Relaxed structures: Fm-3m HoN(100) on I-4 Cu2ZnSnS4(001)

5 cells of HoN(100) on 2 of Cu2ZnSnS4(001), with [031] along [110]; the film is strained by −0.4% and −0.4% in the plane and +0.4% along its normal. The learned potential PET-MAD placed the film on the substrate, for up to three pairs of terminations. DFT then relaxed up to 6 Å on each side of the interface, with the rest of the substrate held and the rest of the film rigid, and the same atoms of each slab alone.

The interface (20 Cu, 50 Ho, 50 N, 40 S, 10 Sn and 10 Zn atoms), relaxed in r2SCAN+rVV10:
180
Lattice="5.3958 5.3958 0 -5.3958 5.3958 0 0 0 64" pbc="T T F"
Sn -2.011 4.812 6.934
Cu -0.123 2.827 7.853
S 1.45 4.235 8.052
S 3.944 6.588 8.053
S -1.204 6.821 8.135
S -4.053 4.078 8.154
Zn 2.673 2.724 9.225
Cu 0.039 0.102 9.325
Zn 2.616 7.963 9.309
Cu -0.026 5.345 9.386
S -1.45 4.073 10.74
S 4.023 4.155 10.67
S -3.949 6.685 10.724
S 1.371 6.588 10.759
Sn -0.009 8.102 12.05
Sn 0.007 2.693 12.066
Cu -2.689 5.389 12.108
Cu 2.738 5.356 12.102
S -3.968 4.091 13.5
S 1.427 4.091 13.5
S -1.427 6.701 13.5
S 3.968 6.701 13.5
Zn 0 0 14.8
Cu -2.698 2.698 14.8
Cu 2.698 2.698 14.8
Zn 0 5.396 14.8
S 1.305 1.427 16.1
S -1.305 3.968 16.1
S 1.305 6.823 16.1
S -1.305 9.364 16.1
Cu 0 2.698 17.492
Sn -2.698 5.396 17.492
Sn 2.698 5.396 17.492
Cu 0 8.094 17.492
S -1.27 1.393 18.885
S 1.27 4.003 18.885
S -1.27 6.789 18.885
S 1.27 9.399 18.885
Cu 0 0 20.184
Zn -2.698 2.698 20.184
Zn 2.698 2.698 20.184
Cu 0 5.396 20.184
S -1.393 4.125 21.484
S 4.003 4.125 21.484
S -4.003 6.666 21.484
S 1.393 6.666 21.484
Sn 0 2.698 22.877
Cu -2.698 5.396 22.877
Cu 2.698 5.396 22.877
Sn 0 8.094 22.877
S -3.968 4.091 24.269
S 1.427 4.091 24.269
S -1.427 6.701 24.269
S 3.968 6.701 24.269
Zn 0 0 25.569
Cu -2.698 2.698 25.569
Cu 2.698 2.698 25.569
Zn 0 5.396 25.569
S 1.305 1.427 26.869
S -1.305 3.968 26.869
S 1.305 6.823 26.869
S -1.305 9.364 26.869
Cu -0.028 2.675 28.24
Sn -2.749 5.346 28.279
Sn 2.721 5.417 28.262
Cu 0.093 8.193 28.268
S -1.147 6.7 29.515
S 1.357 3.899 29.573
S -1.315 1.454 29.67
S 1.209 9.477 29.808
Cu -0.004 5.253 30.867
Zn -2.384 8.041 30.866
Cu 0.044 0.252 31.147
Zn 2.566 7.954 31.071
S -1.295 3.858 32.276
S 3.852 4.335 32.282
S 0.936 6.836 32.318
S -3.804 6.929 32.322
Sn 1.405 4.361 32.837
Cu -2.237 5.605 33.276
N 1.272 4.427 34.937
Ho -0.98 3.306 35.09
Ho 3.527 5.535 35.134
Ho 0.211 6.713 35.113
Ho -4.18 4.428 35.202
N -1.955 5.561 35.227
Ho -3.039 7.628 35.16
N 0.149 1.189 35.303
N 2.369 7.698 35.295
N -0.85 8.739 35.332
N -0.869 3.387 37.541
N -4.117 4.448 37.548
Ho -1.949 5.505 37.545
N 3.401 5.499 37.532
N 0.209 6.568 37.541
N -3.065 7.695 37.532
Ho 0.198 1.22 37.568
Ho 1.261 4.447 37.569
Ho 2.346 7.668 37.564
Ho -0.903 8.763 37.579
N 0.191 1.204 39.981
Ho -0.888 3.362 39.981
Ho -4.125 4.441 39.981
N 1.27 4.441 39.981
N -1.967 5.52 39.981
Ho 3.429 5.52 39.981
Ho 0.191 6.599 39.981
Ho -3.046 7.679 39.981
N 2.349 7.679 39.981
N -0.888 8.758 39.981
Ho 0.191 1.204 42.412
N -0.888 3.362 42.412
N -4.125 4.441 42.412
Ho 1.27 4.441 42.412
Ho -1.967 5.52 42.412
N 3.429 5.52 42.412
N 0.191 6.599 42.412
N -3.046 7.679 42.412
Ho 2.349 7.679 42.412
Ho -0.888 8.758 42.412
N 0.191 1.204 44.844
Ho -0.888 3.362 44.844
Ho -4.125 4.441 44.844
N 1.27 4.441 44.844
N -1.967 5.52 44.844
Ho 3.429 5.52 44.844
Ho 0.191 6.599 44.844
Ho -3.046 7.679 44.844
N 2.349 7.679 44.844
N -0.888 8.758 44.844
Ho 0.191 1.204 47.276
N -0.888 3.362 47.276
N -4.125 4.441 47.276
Ho 1.27 4.441 47.276
Ho -1.967 5.52 47.276
N 3.429 5.52 47.276
N 0.191 6.599 47.276
N -3.046 7.679 47.276
Ho 2.349 7.679 47.276
Ho -0.888 8.758 47.276
N 0.191 1.204 49.707
Ho -0.888 3.362 49.707
Ho -4.125 4.441 49.707
N 1.27 4.441 49.707
N -1.967 5.52 49.707
Ho 3.429 5.52 49.707
Ho 0.191 6.599 49.707
Ho -3.046 7.679 49.707
N 2.349 7.679 49.707
N -0.888 8.758 49.707
Ho 0.191 1.204 52.139
N -0.888 3.362 52.139
N -4.125 4.441 52.139
Ho 1.27 4.441 52.139
Ho -1.967 5.52 52.139
N 3.429 5.52 52.139
N 0.191 6.599 52.139
N -3.046 7.679 52.139
Ho 2.349 7.679 52.139
Ho -0.888 8.758 52.139
N 0.188 1.206 54.628
Ho -0.886 3.363 54.611
Ho -4.124 4.442 54.611
N 1.267 4.443 54.628
N -1.97 5.522 54.628
Ho 3.43 5.521 54.611
Ho 0.193 6.6 54.611
Ho -3.045 7.679 54.611
N 2.346 7.681 54.628
N -0.891 8.76 54.628
Ho 0.191 1.204 57.012
N -0.891 3.362 56.968
N -4.128 4.442 56.968
Ho 1.27 4.441 57.012
Ho -1.968 5.52 57.012
N 3.426 5.521 56.968
N 0.188 6.6 56.968
N -3.049 7.679 56.968
Ho 2.349 7.678 57.012
Ho -0.889 8.758 57.012

The strained slab of Fm-3m HoN(100) alone (50 Ho and 50 N atoms), relaxed in r2SCAN+rVV10:
100
Lattice="5.3958 5.3958 0 -5.3958 5.3958 0 0 0 35.84" pbc="T T F"
N 0.199 1.2 7.098
Ho -0.879 3.359 7.054
Ho -4.117 4.438 7.054
N 1.279 4.438 7.098
N -1.959 5.517 7.098
Ho 3.438 5.517 7.054
Ho 0.2 6.596 7.054
Ho -3.037 7.675 7.054
N 2.358 7.676 7.098
N -0.88 8.755 7.098
Ho 0.2 1.2 9.416
N -0.88 3.359 9.396
N -4.117 4.438 9.396
Ho 1.28 4.438 9.416
Ho -1.958 5.517 9.416
N 3.437 5.517 9.396
N 0.2 6.596 9.396
N -3.038 7.676 9.396
Ho 2.359 7.675 9.416
Ho -0.879 8.754 9.416
N 0.2 1.2 11.842
Ho -0.879 3.359 11.842
Ho -4.117 4.438 11.842
N 1.279 4.438 11.842
N -1.958 5.517 11.842
Ho 3.437 5.517 11.842
Ho 0.2 6.596 11.842
Ho -3.038 7.675 11.842
N 2.358 7.675 11.842
N -0.879 8.754 11.842
Ho 0.2 1.2 14.274
N -0.879 3.359 14.274
N -4.117 4.438 14.274
Ho 1.279 4.438 14.274
Ho -1.958 5.517 14.274
N 3.437 5.517 14.274
N 0.2 6.596 14.274
N -3.038 7.675 14.274
Ho 2.358 7.675 14.274
Ho -0.879 8.754 14.274
N 0.2 1.2 16.706
Ho -0.879 3.359 16.706
Ho -4.117 4.438 16.706
N 1.279 4.438 16.706
N -1.958 5.517 16.706
Ho 3.437 5.517 16.706
Ho 0.2 6.596 16.706
Ho -3.038 7.675 16.706
N 2.358 7.675 16.706
N -0.879 8.754 16.706
Ho 0.2 1.2 19.137
N -0.879 3.359 19.137
N -4.117 4.438 19.137
Ho 1.279 4.438 19.137
Ho -1.958 5.517 19.137
N 3.437 5.517 19.137
N 0.2 6.596 19.137
N -3.038 7.675 19.137
Ho 2.358 7.675 19.137
Ho -0.879 8.754 19.137
N 0.2 1.2 21.569
Ho -0.879 3.359 21.569
Ho -4.117 4.438 21.569
N 1.279 4.438 21.569
N -1.958 5.517 21.569
Ho 3.437 5.517 21.569
Ho 0.2 6.596 21.569
Ho -3.038 7.675 21.569
N 2.358 7.675 21.569
N -0.879 8.754 21.569
Ho 0.2 1.2 24
N -0.879 3.359 24
N -4.117 4.438 24
Ho 1.279 4.438 24
Ho -1.958 5.517 24
N 3.437 5.517 24
N 0.2 6.596 24
N -3.038 7.675 24
Ho 2.358 7.675 24
Ho -0.879 8.754 24
N 0.197 1.202 26.49
Ho -0.877 3.359 26.472
Ho -4.115 4.438 26.472
N 1.276 4.44 26.49
N -1.962 5.519 26.49
Ho 3.439 5.518 26.472
Ho 0.202 6.597 26.472
Ho -3.036 7.676 26.472
N 2.355 7.677 26.49
N -0.883 8.757 26.49
N -0.882 3.359 28.829
N -4.12 4.438 28.829
N 3.434 5.517 28.829
N 0.197 6.596 28.829
N -3.041 7.676 28.829
Ho 0.199 1.2 28.874
Ho 1.278 4.438 28.874
Ho -1.959 5.517 28.874
Ho 2.358 7.675 28.874
Ho -0.88 8.754 28.874

The interface (20 Cu, 50 Ho, 50 N, 40 S, 10 Sn and 10 Zn atoms), relaxed in r2SCAN+rVV10:
180
Lattice="5.3958 5.3958 0 -5.3958 5.3958 0 0 0 64" pbc="T T F"
Cu 2.668 2.717 7.065
Zn 0.033 10.752 7.237
S -1.291 3.991 7.625
S 1.276 6.786 7.62
S 1.306 1.464 8.02
S -1.312 9.31 8.016
Cu -0.228 2.874 9.237
Sn -2.445 5.202 9.212
Sn 2.458 5.595 9.202
Cu 0.237 7.917 9.234
S -1.304 1.371 10.608
S 1.247 4.002 10.606
S -1.238 6.794 10.612
S 1.303 9.428 10.604
Zn -2.701 2.701 11.915
Zn 2.698 2.699 11.886
Cu 0.001 5.392 11.929
Cu 5.391 5.397 11.898
S -1.393 4.125 13.205
S 4.003 4.125 13.205
S -4.003 6.666 13.205
S 1.393 6.666 13.205
Sn 0 2.698 14.597
Cu -2.698 5.396 14.597
Cu 2.698 5.396 14.597
Sn 0 8.094 14.597
S -3.968 4.091 15.99
S 1.427 4.091 15.99
S -1.427 6.701 15.99
S 3.968 6.701 15.99
Zn 0 0 17.29
Cu -2.698 2.698 17.29
Cu 2.698 2.698 17.29
Zn 0 5.396 17.29
S 1.305 1.427 18.589
S -1.305 3.968 18.589
S 1.305 6.823 18.589
S -1.305 9.364 18.589
Cu 0 2.698 19.982
Sn -2.698 5.396 19.982
Sn 2.698 5.396 19.982
Cu 0 8.094 19.982
S -1.27 1.393 21.374
S 1.27 4.003 21.374
S -1.27 6.789 21.374
S 1.27 9.399 21.374
Cu 0 0 22.674
Zn -2.698 2.698 22.674
Zn 2.698 2.698 22.674
Cu 0 5.396 22.674
S -1.393 4.125 23.974
S 4.003 4.125 23.974
S -4.003 6.666 23.974
S 1.393 6.666 23.974
Sn 0 2.698 25.366
Cu -2.698 5.396 25.366
Cu 2.698 5.396 25.366
Sn 0 8.094 25.366
S -3.968 4.091 26.759
S 1.427 4.091 26.759
S -1.427 6.701 26.759
S 3.968 6.701 26.759
Zn -5.373 5.408 28.069
Zn -0.025 5.366 28.062
Cu -2.693 8.096 28.059
Cu 2.685 8.088 28.06
S 1.309 6.785 29.336
S -1.268 9.342 29.34
S 1.282 1.477 29.361
S -1.355 3.964 29.397
Sn 2.609 5.249 30.734
Cu -0.179 2.619 30.82
Sn -2.561 5.595 30.769
Cu 0.126 8.171 30.767
S -4.332 4.487 32.032
S 1.494 3.546 32.067
S -0.901 6.719 32.194
S 3.754 6.814 32.214
Zn 1.993 8.094 33.032
Cu 0.483 5.229 33.155
Ho 1.812 2.881 34.95
Ho -4.666 5.101 34.964
Ho 2.976 6.076 35.031
Ho -0.453 7.223 35.031
N 1.824 8.25 34.974
N -0.315 1.833 35.149
Ho -1.415 3.981 35.117
N 3.974 3.978 35.13
N 0.72 5.079 35.089
N -2.543 6.118 35.158
Ho -0.329 1.807 37.431
N 1.806 2.905 37.425
N -1.436 3.964 37.383
N -4.656 5.031 37.408
Ho 0.752 5.052 37.42
Ho -2.533 6.14 37.434
N 2.883 6.134 37.396
N -0.339 7.215 37.406
Ho 1.791 8.28 37.422
Ho -1.426 9.361 37.424
N -0.349 1.812 39.846
Ho 1.81 2.892 39.846
Ho -1.428 3.971 39.846
N 3.968 3.971 39.846
Ho -4.665 5.05 39.846
N 0.73 5.05 39.846
N -2.507 6.129 39.846
Ho 2.889 6.129 39.846
Ho -0.349 7.208 39.846
N 1.809 8.287 39.846
Ho -0.349 1.812 42.277
N 1.81 2.892 42.277
N -1.428 3.971 42.277
Ho 3.968 3.971 42.277
N -4.665 5.05 42.277
Ho 0.73 5.05 42.277
Ho -2.507 6.129 42.277
N 2.889 6.129 42.277
N -0.349 7.208 42.277
Ho 1.809 8.287 42.277
N -0.349 1.812 44.709
Ho 1.81 2.892 44.709
Ho -1.428 3.971 44.709
N 3.968 3.971 44.709
Ho -4.665 5.05 44.709
N 0.73 5.05 44.709
N -2.507 6.129 44.709
Ho 2.889 6.129 44.709
Ho -0.349 7.208 44.709
N 1.809 8.287 44.709
Ho -0.349 1.812 47.14
N 1.81 2.892 47.14
N -1.428 3.971 47.14
Ho 3.968 3.971 47.14
N -4.665 5.05 47.14
Ho 0.73 5.05 47.14
Ho -2.507 6.129 47.14
N 2.889 6.129 47.14
N -0.349 7.208 47.14
Ho 1.809 8.287 47.14
N -0.349 1.812 49.572
Ho 1.81 2.892 49.572
Ho -1.428 3.971 49.572
N 3.968 3.971 49.572
Ho -4.665 5.05 49.572
N 0.73 5.05 49.572
N -2.507 6.129 49.572
Ho 2.889 6.129 49.572
Ho -0.349 7.208 49.572
N 1.809 8.287 49.572
Ho -0.349 1.812 52.004
N 1.81 2.892 52.004
N -1.428 3.971 52.004
Ho 3.968 3.971 52.004
N -4.665 5.05 52.004
Ho 0.73 5.05 52.004
Ho -2.507 6.129 52.004
N 2.889 6.129 52.004
N -0.349 7.208 52.004
Ho 1.809 8.287 52.004
N -0.352 1.814 54.493
Ho 1.811 2.892 54.476
Ho -1.426 3.971 54.476
N 3.964 3.973 54.493
Ho -4.664 5.05 54.476
N 0.727 5.052 54.493
N -2.51 6.131 54.493
Ho 2.89 6.13 54.476
Ho -0.347 7.209 54.476
N 1.806 8.289 54.493
N 1.806 2.892 56.832
N -1.431 3.971 56.832
N -4.668 5.05 56.832
N 2.886 6.129 56.832
N -0.352 7.209 56.832
Ho -0.349 1.812 56.877
Ho 3.967 3.971 56.877
Ho 0.73 5.05 56.877
Ho -2.508 6.129 56.877
Ho 1.809 8.287 56.877
